Relaxed structures: α-FeSi2 on CdTe(001)

The contact is strained to fit the semiconductor's face, in one or more orientations, and the learned potential PET-MAD chose the terminations. DFT then relaxed each cell, with the semiconductor's middle held.

A periodic cell with two interfaces (Cd35Fe50Si90Te40), relaxed in r2SCAN:
215
Lattice="4.6391 9.2781 0 -9.2781 4.6391 0 4.6602 2.7172 40.2037" pbc="T T T"
Cd -2.32 2.32 0
Cd -6.959 6.959 0
Cd -2.32 6.959 0
Cd 2.319 6.959 0
Cd -2.32 11.598 0
Te -6.959 4.639 1.64
Te -2.32 4.639 1.64
Te 2.32 4.639 1.64
Te -2.32 9.278 1.64
Te 2.32 9.278 1.64
Cd -4.639 4.639 3.28
Cd 0 4.639 3.28
Cd -4.639 9.278 3.28
Cd 0 9.278 3.28
Cd 4.639 9.278 3.28
Te 0 2.32 4.92
Te -4.639 6.959 4.92
Te 0 6.959 4.92
Te -4.639 11.598 4.92
Te 0 11.598 4.92
Cd -2.303 2.277 6.548
Cd -2.312 6.873 6.505
Cd -2.302 11.811 6.49
Cd 2.342 6.809 6.584
Cd -6.938 7.108 6.58
Te -2.513 9.319 7.908
Te -7.365 4.761 8.104
Te 2.384 9.216 8.202
Te -2.365 4.574 8.266
Te 2.106 4.663 8.364
Cd -4.933 5.081 9.201
Cd -0.196 9.125 9.314
Cd -4.745 9.563 9.7
Cd 3.496 8.884 10.802
Cd -1.478 4.458 10.977
Te 0.388 6.936 11.034
Te -3.48 11.804 10.991
Te 0.374 2.236 11.135
Te -4.31 7.097 11.169
Te 0.147 11.026 11.448
Fe -1.951 6.796 12.382
Si 3.357 8.598 13.437
Si -3.557 11.954 13.543
Si 1.14 3.983 13.607
Si -1.29 5.077 13.641
Si 2.292 6.233 13.603
Si -5.732 7.428 13.623
Si -0.112 7.465 13.571
Si -2.46 8.59 13.619
Si 1.07 9.816 13.636
Si 4.601 10.981 13.573
Si -2.223 14.373 13.587
Si -1.141 11.009 13.7
Si 2.157 12.195 13.664
Si -3.538 6.172 13.775
Fe 5.149 9.185 14.844
Fe 2.852 10.366 14.948
Fe 1.702 2.22 15.042
Fe 2.848 4.52 15.049
Fe 3.995 6.891 15.01
Fe 1.673 8.039 15.01
Fe -2.925 10.336 14.997
Fe -0.607 3.391 15.083
Fe -5.261 5.699 15.123
Fe 0.525 5.72 15.056
Fe -1.776 6.86 15.111
Fe -4.117 8.007 15.144
Fe -0.617 9.177 15.054
Fe -1.816 12.655 15.057
Fe -2.943 4.529 15.211
Fe 0.538 11.491 15.182
Si 1.143 3.973 16.427
Si 2.283 6.283 16.401
Si -2.369 8.611 16.44
Si 3.445 8.609 16.361
Si -4.678 9.789 16.37
Si 1.121 9.757 16.443
Si -1.251 10.902 16.447
Si 4.602 10.892 16.402
Si -3.532 12.092 16.383
Si -2.399 14.386 16.406
Si -1.2 5.126 16.471
Si -3.524 6.309 16.491
Si -5.851 7.419 16.459
Si -0.042 7.452 16.451
Si 2.307 12.053 16.476
Si -0.091 13.237 16.453
Si 1.117 3.958 18.777
Si -1.204 5.124 18.801
Si -3.529 6.286 18.814
Si 2.276 6.284 18.763
Si -5.845 7.436 18.795
Si -0.047 7.445 18.792
Si -2.366 8.605 18.791
Si 3.439 8.602 18.754
Si -4.68 9.762 18.753
Si 1.114 9.754 18.787
Si -1.218 10.917 18.791
Si 4.597 10.911 18.771
Si -3.525 12.085 18.762
Si 2.278 12.076 18.799
Si -0.058 13.243 18.79
Si -2.372 14.397 18.777
Fe 1.692 2.22 20.2
Fe -0.622 3.377 20.2
Fe -2.948 4.542 20.21
Fe 2.856 4.545 20.195
Fe -5.27 5.701 20.227
Fe 0.539 5.7 20.191
Fe -1.787 6.864 20.216
Fe 4.017 6.86 20.176
Fe -4.106 8.028 20.209
Fe 1.697 8.019 20.21
Fe -0.629 9.183 20.214
Fe 5.174 9.181 20.207
Fe -2.951 10.342 20.212
Fe 2.856 10.336 20.193
Fe 0.53 11.498 20.195
Fe -1.794 12.659 20.205
Si 1.116 3.958 21.625
Si -1.2 5.116 21.622
Si 2.285 6.278 21.614
Si -5.849 7.449 21.632
Si -0.047 7.439 21.619
Si 3.441 8.597 21.619
Si 1.115 9.764 21.636
Si -1.211 10.922 21.642
Si 4.592 10.918 21.636
Si -3.53 12.077 21.631
Si 2.274 12.077 21.626
Si -0.051 13.233 21.637
Si -3.529 6.286 21.655
Si -2.37 8.61 21.653
Si -4.684 9.765 21.651
Si -2.369 14.399 21.662
Si -0.085 7.438 23.942
Si 1.105 3.929 23.975
Si -1.194 5.089 23.962
Si -3.549 6.288 24.015
Si 2.31 6.276 23.953
Si -5.859 7.442 23.975
Si -2.372 8.634 24.026
Si 3.456 8.603 23.96
Si -4.644 9.778 24.043
Si 1.099 9.771 23.985
Si -1.23 10.909 24.011
Si 4.572 10.918 23.992
Si -3.521 12.037 23.993
Si 2.279 12.108 23.974
Si -0.049 13.233 23.985
Si -2.351 14.407 24.04
Fe 1.693 7.997 25.203
Fe 2.853 4.551 25.321
Fe 0.538 5.688 25.275
Fe -1.781 6.838 25.281
Fe 5.156 9.161 25.288
Fe 2.849 10.353 25.338
Fe 0.541 11.508 25.286
Fe -1.792 12.619 25.322
Fe 1.724 13.827 25.338
Fe -0.618 14.992 25.311
Fe -4.121 8.042 25.369
Fe -0.642 9.172 25.362
Fe 6.303 11.525 25.36
Fe 4.01 12.651 25.427
Fe 4.048 6.88 25.49
Fe -2.928 10.366 25.676
Si 2.263 6.294 26.696
Si 0.006 7.479 26.696
Si 3.19 8.674 26.74
Si -0.056 13.317 26.663
Si 3.407 2.68 26.764
Si 1.102 4.004 26.797
Si -1.2 5.199 26.82
Si -2.377 8.429 26.781
Si 4.633 10.81 26.844
Si 2.197 12.034 26.76
Si 4.535 5.032 26.903
Si -0.932 10.852 26.888
Te 5.882 7.693 27.238
Fe 0.645 5.849 28.071
Te 2.437 3.054 29.206
Te 2.336 7.572 29.221
Te 2.089 12.437 29.241
Te -2.383 8.095 29.306
Cd -0.35 10.798 29.438
Cd 4.391 5.424 29.471
Cd 4.488 10.793 29.522
Cd -0.099 7.218 30.883
Cd -4.599 7.191 31.205
Te -0.036 4.694 31.918
Te 4.726 9.289 31.853
Te -0.021 13.911 32.02
Te 0.08 9.755 32.062
Te 4.613 5.135 32.246
Cd 2.571 9.712 33.589
Cd 6.94 9.708 33.582
Cd 2.309 14.305 33.609
Cd 2.109 5.05 33.682
Cd -2.214 9.694 33.705
Te -2.298 7.356 35.283
Te 2.341 7.356 35.283
Te -2.298 11.995 35.283
Te 2.341 11.995 35.283
Te 6.98 11.995 35.283
Cd -4.618 7.356 36.923
Cd 0.021 7.356 36.923
Cd 4.66 7.356 36.923
Cd 0.021 11.995 36.923
Cd 4.66 11.995 36.923
Te 0.021 5.037 38.563
Te 4.66 5.037 38.563
Te 0.021 9.676 38.563
Te 4.66 9.676 38.563
Te 0.021 14.315 38.563

A periodic cell with two interfaces (Cd29Fe42Si74Te28), relaxed in r2SCAN:
173
Lattice="9.2781 0 0 0 9.2781 0 -1.5863 1.779 39.042" pbc="T T T"
Cd 2.32 2.32 0
Cd 6.959 2.32 0
Cd 2.32 6.959 0
Cd 6.959 6.959 0
Te 2.32 4.639 1.64
Te 6.959 4.639 1.64
Te 2.32 9.278 1.64
Te 6.959 9.278 1.64
Cd 0 4.639 3.28
Cd 4.639 4.639 3.28
Cd 0 9.278 3.28
Cd 4.639 9.278 3.28
Te 0 2.32 4.92
Te 4.639 2.32 4.92
Te 0 6.959 4.92
Te 4.639 6.959 4.92
Cd 6.97 6.936 6.538
Cd 2.341 2.255 6.599
Cd 6.978 2.261 6.568
Cd 2.333 7.026 6.578
Te 7.454 4.665 8.146
Te 1.744 9.277 8.107
Te 6.618 9.221 8.173
Te 2.317 4.648 8.29
Cd 4.935 4.345 9.141
Cd 4.055 8.931 9.524
Cd 7.39 9.597 10.866
Te 4.575 2.039 11.011
Cd 7.809 5.503 11.041
Te 0.444 7.734 11.143
Te -0.2 2.765 11.158
Te 4.876 6.674 11.204
Cd 2.367 4.284 11.256
Fe 3.928 5.343 13.337
Si 6.926 9.578 13.433
Si 4.715 1.723 13.592
Si 8.521 2.647 13.638
Si 6.031 4.078 13.577
Si -0.08 8.098 13.604
Si 1.304 1.062 13.71
Si 7.716 5.87 13.671
Si 5.334 7.381 13.69
Si 2.609 3.39 13.772
Si 2.037 6.628 13.765
Fe 6.595 2.159 14.747
Fe 7.293 7.797 14.851
Fe -0.574 0.685 14.983
Fe 5.183 9.264 15.024
Fe 3.038 1.436 15.053
Fe 4.448 3.575 15.134
Fe 0.167 6.383 15.119
Fe 1.601 8.532 15.099
Fe 0.883 2.832 15.177
Fe 8 4.236 15.19
Fe 5.838 5.69 15.162
Fe 3.712 7.1 15.2
Fe 2.313 4.981 15.277
Si 1.227 1.04 16.449
Si 4.855 1.766 16.421
Si -0.212 8.18 16.408
Si 3.397 8.937 16.423
Si 6.934 9.613 16.363
Si 8.337 2.424 16.459
Si 2.683 3.147 16.517
Si 6.241 3.874 16.468
Si 0.493 4.608 16.505
Si 4.086 5.343 16.529
Si 7.64 6.071 16.461
Si 1.924 6.783 16.534
Si 5.534 7.504 16.461
Si 1.231 1.048 18.808
Si 4.811 1.762 18.802
Si 8.365 2.464 18.817
Si 2.664 3.176 18.84
Si 6.234 3.899 18.822
Si 0.515 4.612 18.829
Si 4.091 5.333 18.844
Si 7.654 6.048 18.814
Si 1.941 6.762 18.844
Si 5.518 7.479 18.814
Si -0.203 8.186 18.792
Si 3.378 8.907 18.794
Si 6.944 9.611 18.779
Fe 7.3 7.83 20.248
Fe 1.588 8.545 20.237
Fe 5.162 9.259 20.232
Fe -0.554 9.965 20.248
Fe 3.02 1.401 20.269
Fe 6.587 2.116 20.256
Fe 0.875 2.827 20.265
Fe 4.449 3.542 20.255
Fe 8.013 4.258 20.255
Fe 2.3 4.97 20.259
Fe 5.876 5.691 20.259
Fe 0.157 6.403 20.267
Fe 3.73 7.12 20.265
Si 1.231 1.043 21.689
Si 4.808 1.757 21.69
Si 8.367 2.468 21.696
Si 2.662 3.186 21.712
Si 6.232 3.9 21.695
Si 0.515 4.614 21.702
Si 4.091 5.331 21.685
Si 7.654 6.048 21.698
Si 1.941 6.762 21.692
Si 5.521 7.482 21.69
Si -0.2 8.188 21.692
Si 3.379 8.9 21.689
Si 6.942 9.611 21.693
Si 4.813 1.749 24.034
Si 6.232 3.906 24.045
Si 4.076 5.317 24.017
Si 1.94 6.742 24.034
Si 5.551 7.504 24.049
Si 3.371 8.916 24.037
Si 1.227 10.308 24.033
Si -0.896 2.49 24.051
Si 2.662 3.206 24.083
Si 0.511 4.605 24.055
Si 7.65 6.062 24.055
Si -0.216 8.183 24.053
Si 6.939 9.595 24.067
Fe 3.741 7.116 25.312
Fe 3.028 1.4 25.374
Fe 6.576 2.12 25.413
Fe 0.885 2.806 25.423
Fe 4.468 3.553 25.396
Fe 5.875 5.711 25.374
Fe 0.147 6.413 25.37
Fe 1.584 8.544 25.44
Fe -0.56 9.961 25.38
Fe 8.015 4.262 25.453
Fe 2.289 4.987 25.454
Fe 5.168 9.253 25.506
Fe 7.287 7.849 25.673
Si 4.066 5.279 26.842
Si 4.728 1.827 26.907
Si -0.876 2.465 26.883
Si 0.579 4.553 26.936
Si 7.652 6.009 26.93
Si 1.965 6.734 26.886
Si 3.387 8.87 26.868
Si 6.207 3.926 26.957
Si 5.424 7.399 27.007
Si -0.15 8.243 26.958
Si 6.935 9.706 26.997
Si 1.295 10.359 26.955
Fe 8.024 4.243 28.208
Fe 1.698 8.481 28.214
Cd -0.136 6.587 29.245
Cd 3.763 6.588 29.178
Cd 3.758 1.873 29.29
Cd 7.715 1.611 29.354
Te 2.849 8.844 30.749
Te 7.757 4.125 30.817
Te 3.109 4.215 30.771
Te 7.628 8.565 30.927
Cd 0.806 4.086 32.462
Cd 5.374 4.105 32.451
Cd 5.304 8.73 32.491
Cd 0.61 8.753 32.556
Te 0.733 1.779 34.122
Te 5.372 1.779 34.122
Te 0.733 6.418 34.122
Te 5.372 6.418 34.122
Cd 3.053 1.779 35.762
Cd 7.692 1.779 35.762
Cd 3.053 6.418 35.762
Cd 7.692 6.418 35.762
Te 3.053 4.099 37.402
Te 7.692 4.099 37.402
Te 3.053 8.738 37.402
Te 7.692 8.738 37.402
